Relaxed structures from a DFT study of the gas-phase reaction Al(CH3)3 + Si(OOH)(OSiH3)3 → Al(OOSi(OSiH3)3)(CH3)2 + CH4; second reactant: a molecular model of a hydroperoxide, surface modeled: silica

They can include metastable forms and fragments. Learned potentials proposed many of the starting structures.

The reactants' complex (1 Al, 3 C, 19 H, 5 O and 4 Si atoms, singlet), relaxed in ωB97X-D3(BJ):
32
pbc="F F F"
Al 1.791 -0.198 0.551
C 0.925 0.346 2.235
H 0.93 1.438 2.392
H -0.11 -0.002 2.389
H 1.515 -0.082 3.066
C 3.323 0.836 -0.101
H 3.57 0.598 -1.15
H 4.231 0.634 0.494
H 3.141 1.923 -0.046
C 1.824 -2.166 0.229
H 2.435 -2.573 1.056
H 0.847 -2.676 0.313
H 2.325 -2.532 -0.686
O 0.535 -0.633 -1.952
H 0.945 -1.409 -1.509
O 0.361 0.237 -0.821
Si -1.324 0.342 -0.563
O -1.821 -1.048 0.062
Si -2.271 -1.772 1.475
H -2.653 -0.737 2.466
H -3.431 -2.644 1.177
H -1.146 -2.585 1.989
O -1.502 1.567 0.446
Si -0.962 3.086 0.801
H -1.078 3.285 2.263
H -1.815 4.067 0.087
H 0.446 3.228 0.361
O -2.009 0.625 -1.983
Si -2.201 -0.131 -3.44
H -2.146 -1.602 -3.261
H -3.532 0.261 -3.962
H -1.144 0.316 -4.375
